Relaxed structures: Fm-3m Li2Se(110) on I-42d CuInSe2(110)

2 cells of Li2Se(110) on 1 of CuInSe2(110), with [1-12] along [1-11]; the film is strained by −2.5% and −2.8% in the plane and +1.2% along its normal. The learned potential PET-MAD placed the film on the substrate, for up to three pairs of terminations. DFT then relaxed up to 6 Å on each side of the interface, with the rest of the substrate held and the rest of the film rigid, and the same atoms of each slab alone.

The interface (11 Cu, 11 In, 36 Li and 40 Se atoms), relaxed in r2SCAN+rVV10:
98
Lattice="7.1032 0 0 -2.3901 6.689 0 0 0 53.76" pbc="T T F"
Se 2.552 0.927 6.996
Se 4.715 4.078 7.163
Cu 2.667 3.074 7.884
In -1.908 6.515 7.867
Cu 3.309 0.126 9.105
Se 1.193 4.343 9.208
In 5.916 3.265 9.309
Se 5.732 0.689 9.44
Se 2.285 0.762 11.208
In 2.359 3.377 11.332
Cu 4.705 6.684 11.315
Se 4.801 4.273 11.466
Se 5.988 0.937 13.257
In 3.552 0 13.38
Cu -1.195 3.345 13.38
Se 1.099 4.08 13.504
Se 4.65 4.08 15.302
In 0 0 15.426
Cu 2.357 3.345 15.426
Se 2.436 0.937 15.549
Se 1.241 4.282 17.348
Cu 3.552 0 17.471
In -1.195 3.345 17.471
Se 5.845 0.735 17.595
Se 2.294 0.735 19.393
Cu 0 0 19.517
In 2.357 3.345 19.517
Se 4.793 4.282 19.641
Se 5.988 0.937 21.439
In 3.552 0 21.563
Cu -1.195 3.345 21.563
Se 1.099 4.08 21.686
Se 4.639 4.091 23.46
In 7.095 0.014 23.623
Cu 2.358 3.336 23.595
Se 2.432 0.941 23.73
Se 1.247 4.341 25.477
In -1.145 3.328 25.566
Cu 3.543 0.059 25.673
Se 5.842 0.747 25.801
In 2.408 3.231 27.5
Se 2.334 0.684 27.658
Se 4.787 4.298 27.699
Cu 0.005 0.062 27.756
Li 1.316 6.637 29.63
Li -1.089 3.221 29.673
Se 1.337 4.059 29.797
Se 6.051 0.747 29.859
Li 1.292 1.476 29.862
Li 3.691 4.999 29.938
Se 2.551 0.692 31.927
Li 4.918 1.532 31.942
Li 2.536 3.198 31.931
Se 4.909 4.054 31.928
Li 0.159 4.892 31.951
Li -2.234 6.591 31.953
Se 6.094 0.707 34.083
Li 1.376 1.522 34.06
Li -1.032 3.222 34.064
Se 1.352 4.045 34.056
Li 3.733 4.876 34.061
Li 1.326 6.568 34.063
Se 2.545 0.702 36.198
Li 4.925 1.528 36.199
Li 2.524 3.22 36.198
Se 4.901 4.046 36.198
Li 0.178 4.873 36.199
Li -2.223 6.564 36.198
Se 6.096 0.702 38.328
Li 1.373 1.528 38.329
Li -1.028 3.22 38.328
Se 1.35 4.046 38.328
Li 3.73 4.873 38.329
Li 1.329 6.564 38.328
Se 2.545 0.702 40.458
Li 4.925 1.528 40.459
Li 2.524 3.22 40.458
Se 4.901 4.046 40.458
Li 0.178 4.873 40.459
Li -2.223 6.564 40.458
Se 6.096 0.702 42.559
Li 1.371 1.531 42.578
Li -1.024 3.217 42.575
Se 1.35 4.046 42.559
Li 3.728 4.875 42.578
Li 1.332 6.562 42.575
Se 2.545 0.702 44.728
Li 4.942 1.515 44.697
Li 2.5 3.235 44.7
Se 4.902 4.046 44.728
Li 0.195 4.859 44.697
Li -2.247 6.58 44.7
Li 1.257 1.611 46.715
Li -0.906 3.135 46.708
Li 3.613 4.955 46.715
Li 1.45 6.48 46.708
Se 6.097 0.7 46.825
Se 1.35 4.045 46.825

The strained slab of Fm-3m Li2Se(110) alone (36 Li and 18 Se atoms), relaxed in r2SCAN+rVV10:
54
Lattice="7.1032 0 0 -2.3901 6.689 0 0 0 30.24" pbc="T T F"
Se 6.103 0.7 6.624
Se 1.356 4.044 6.628
Li 1.263 1.609 6.742
Li -0.905 3.136 6.746
Li 3.62 4.953 6.737
Li 1.452 6.48 6.743
Se 2.548 0.699 8.723
Li 4.947 1.51 8.748
Li 2.511 3.233 8.749
Se 4.905 4.044 8.723
Li 0.199 4.856 8.749
Li -2.237 6.575 8.75
Se 6.098 0.696 10.888
Li 1.374 1.524 10.872
Li -1.023 3.214 10.878
Se 1.353 4.042 10.889
Li 3.731 4.867 10.871
Li 1.332 6.56 10.874
Se 2.547 0.697 12.989
Li 4.927 1.524 12.99
Li 2.526 3.215 12.989
Se 4.904 4.042 12.989
Li 0.18 4.868 12.99
Li -2.221 6.56 12.989
Se 6.099 0.697 15.119
Li 1.375 1.524 15.12
Li -1.025 3.215 15.119
Se 1.352 4.042 15.119
Li 3.732 4.868 15.12
Li 1.331 6.56 15.119
Se 2.547 0.697 17.249
Li 2.526 3.215 17.249
Se 4.904 4.042 17.249
Li -2.221 6.56 17.249
Li 4.927 1.524 17.25
Li 0.18 4.868 17.25
Se 6.099 0.697 19.35
Se 1.352 4.042 19.35
Li 1.374 1.526 19.369
Li -1.022 3.213 19.366
Li 3.73 4.871 19.369
Li 1.335 6.557 19.366
Se 2.548 0.697 21.519
Li 4.944 1.51 21.488
Li 2.502 3.23 21.491
Se 4.904 4.042 21.519
Li 0.197 4.855 21.488
Li -2.244 6.575 21.491
Li 1.259 1.606 23.506
Li -0.904 3.131 23.499
Li 3.616 4.951 23.506
Li 1.453 6.475 23.499
Se 6.099 0.696 23.616
Se 1.352 4.04 23.616
